Relaxed surfaces of TaC (Fm-3m)

Miller indices refer to the conventional cell with roughly a = 4.5 Å. A slab's termination, or an adsorbate's site, needn't be the most stable one. Unless it was free, the lattice is the bulk crystal's, which may come from another functional.

A (100) slab with H added as an adsorbate (C16HTa16), relaxed in RPBE with the first 16 atoms held:
33
Lattice="6.3569 0 0 0 6.3569 0 0 0 21.6425" pbc="T T F"
C 1.589 1.589 6.142
C 4.768 1.589 6.142
C 1.589 4.768 6.142
C 4.768 4.768 6.142
Ta 0 0 6.343
Ta 3.178 0 6.343
Ta 0 3.178 6.343
Ta 3.178 3.178 6.343
C 0 0 8.4
C 3.178 0 8.4
C 0 3.178 8.4
C 3.178 3.178 8.4
Ta 1.589 1.589 8.525
Ta 4.768 1.589 8.525
Ta 1.589 4.768 8.525
Ta 4.768 4.768 8.525
Ta 0.051 0.051 10.639
Ta 3.127 0.051 10.639
Ta 0.051 3.127 10.639
Ta 3.127 3.127 10.639
C 1.589 1.589 10.742
C 4.768 1.589 10.749
C 1.589 4.768 10.749
C 4.768 4.768 10.729
Ta 4.768 1.589 12.817
Ta 1.589 4.768 12.817
Ta 4.768 4.768 12.766
Ta 1.589 1.589 13.015
C 3.187 3.187 12.985
C 6.348 3.187 12.985
C 3.187 6.348 12.985
C 6.348 6.348 12.985
H 1.589 1.589 14.837

A (100) slab with H added as an adsorbate (C16HTa16), relaxed in RPBE with the first 16 atoms held:
33
Lattice="6.3569 0 0 0 6.3569 0 0 0 21.6425" pbc="T T F"
C 1.589 1.589 6.142
C 4.768 1.589 6.142
C 1.589 4.768 6.142
C 4.768 4.768 6.142
Ta 0 0 6.343
Ta 3.178 0 6.343
Ta 0 3.178 6.343
Ta 3.178 3.178 6.343
C 0 0 8.4
C 3.178 0 8.4
C 0 3.178 8.4
C 3.178 3.178 8.4
Ta 1.589 1.589 8.525
Ta 4.768 1.589 8.525
Ta 1.589 4.768 8.525
Ta 4.768 4.768 8.525
Ta 0 0 10.547
Ta 3.179 0 10.624
Ta 0.001 3.179 10.624
C 1.585 1.584 10.748
C 4.773 1.584 10.748
Ta 3.179 3.178 10.651
C 1.584 4.773 10.748
C 4.774 4.773 10.748
Ta 1.613 1.615 12.806
Ta 4.738 1.616 12.805
Ta 1.612 4.742 12.806
Ta 4.739 4.741 12.805
C 3.175 -0.001 12.997
C 3.175 3.179 13.037
C 6.354 3.178 12.997
C 6.353 0 13.361
H 6.352 0.002 14.484
